Relaxed crystal structures

SrZr2N2S2 (R-3m), relaxed in r2SCAN:
{"group": "R-3m", "cell": {"a": 3.75, "c": 30.088}, "sites": [["Sr", "3a", 0, 0, 0], ["Zr", "6c", 0, 0, 0.2088], ["N", "6c", 0, 0, 0.1385], ["S", "6c", 0, 0, 0.3966]]}

Sr2Zr2N2S3 (C2/m), relaxed in r2SCAN:
{"group": "C2/m", "cell": {"a": 14.171, "b": 3.701, "c": 9.406, "beta": 128.32}, "sites": [["Sr", "4i", 0.4296, 0, 0.1606], ["Zr", "4i", 0.2191, 0, 0.3403], ["N", "4i", 0.6587, 0, 0.3842], ["S", "2a", 0, 0, 0], ["S", "4i", 0.8064, 0, 0.2375]]}

Ca2Zr2N2S3 (C2/m), relaxed in r2SCAN:
{"group": "C2/m", "cell": {"a": 13.278, "b": 3.646, "c": 9.277, "beta": 127.56}, "sites": [["Ca", "4i", 0.4278, 0, 0.1475], ["Zr", "4i", 0.2242, 0, 0.3421], ["N", "4i", 0.6538, 0, 0.3797], ["S", "2a", 0, 0, 0], ["S", "4i", 0.815, 0, 0.2332]]}

SrY2S4 (C2/m), relaxed in r2SCAN:
{"group": "C2/m", "cell": {"a": 14.115, "b": 4.03, "c": 6.923, "beta": 100.82}, "sites": [["Sr", "2a", 0, 0, 0], ["Y", "4i", 0.2424, 0, 0.7409], ["S", "4i", 0.6374, 0, 0.8881], ["S", "4i", 0.1485, 0, 0.364]]}

SrY2S2F4 (I4/mmm), relaxed in r2SCAN:
{"group": "I4/mmm", "cell": {"a": 3.856, "c": 19.501}, "sites": [["Sr", "2a", 0, 0, 0], ["Y", "4e", 0, 0, 0.3433], ["S", "4e", 0, 0, 0.1994], ["F", "8g", 0, 0.5, 0.0771]]}

SrZr2N2S2 (Amm2), relaxed in r2SCAN:
{"group": "Amm2", "cell": {"a": 3.646, "b": 4.124, "c": 18.263}, "sites": [["Sr", "2a", 0, 0, 0.727], ["Zr", "2a", 0, 0, 0.0403], ["Zr", "2b", 0.5, 0, 0.4447], ["N", "2a", 0, 0, 0.5121], ["N", "2b", 0.5, 0, 0.978], ["S", "2b", 0.5, 0, 0.1541], ["S", "2a", 0, 0, 0.3392]]}

SrZr2N2S2 (Immm), relaxed in r2SCAN:
{"group": "Immm", "cell": {"a": 3.589, "b": 4.076, "c": 18.365}, "sites": [["Sr", "2a", 0, 0, 0], ["Zr", "4j", 0.5, 0, 0.2988], ["N", "4i", 0, 0, 0.2331], ["S", "4i", 0, 0, 0.4091]]}

SrZrNSF (Pmmn), relaxed in r2SCAN:
{"group": "Pmmn", "origin": 2, "cell": {"a": 3.67, "b": 4.133, "c": 11.673}, "sites": [["Sr", "2a", 0.25, 0.25, 0.1269], ["Zr", "2b", 0.25, 0.75, 0.426], ["N", "2a", 0.25, 0.25, 0.4735], ["S", "2a", 0.25, 0.25, 0.7461], ["F", "2b", 0.25, 0.75, 0.0073]]}

SrZr3N3S2F (Amm2), relaxed in r2SCAN:
{"group": "Amm2", "cell": {"a": 3.687, "b": 3.988, "c": 23.605}, "sites": [["Sr", "2a", 0, 0, 0], ["Zr", "2b", 0.5, 0, 0.6066], ["Zr", "2b", 0.5, 0, 0.7723], ["Zr", "2a", 0, 0, 0.3494], ["N", "2b", 0.5, 0, 0.0786], ["N", "2b", 0.5, 0, 0.3005], ["N", "2a", 0, 0, 0.8204], ["S", "2a", 0, 0, 0.6871], ["S", "2b", 0.5, 0, 0.4341], ["F", "2a", 0, 0, 0.5567]]}

SrCaZr2N2S2F2 (Pmm2), relaxed in r2SCAN:
{"group": "Pmm2", "cell": {"a": 3.639, "b": 4.089, "c": 11.499}, "sites": [["Sr", "1a", 0, 0, 0], ["S", "1d", 0.5, 0.5, 0.1275], ["Zr", "1b", 0, 0.5, 0.3038], ["N", "1a", 0, 0, 0.3533], ["N", "1d", 0.5, 0.5, 0.4061], ["Zr", "1c", 0.5, 0, 0.4572], ["S", "1a", 0, 0, 0.6319], ["Ca", "1d", 0.5, 0.5, 0.7553], ["F", "1c", 0.5, 0, 0.8631], ["F", "1b", 0, 0.5, 0.8742]]}

SrZrNSF (P4/nmm), relaxed in r2SCAN:
{"group": "P4/nmm", "origin": 2, "cell": {"a": 4.02, "c": 11.997}, "sites": [["Sr", "2c", 0.25, 0.25, 0.1198], ["Zr", "2c", 0.25, 0.25, 0.5659], ["N", "2b", 0.75, 0.25, 0.5], ["S", "2c", 0.25, 0.25, 0.7685], ["F", "2a", 0.75, 0.25, 0]]}

SrZrNSF (Amm2), relaxed in r2SCAN:
{"group": "Amm2", "cell": {"a": 4.095, "b": 3.791, "c": 23.875}, "sites": [["Sr", "2a", 0, 0, 0], ["Sr", "2b", 0.5, 0, 0.3771], ["Zr", "2b", 0.5, 0, 0.1486], ["Zr", "2a", 0, 0, 0.7193], ["N", "2a", 0, 0, 0.1771], ["N", "2b", 0.5, 0, 0.6936], ["S", "2b", 0.5, 0, 0.5649], ["S", "2a", 0, 0, 0.8219], ["F", "2a", 0, 0, 0.4382], ["F", "2b", 0.5, 0, 0.9425]]}
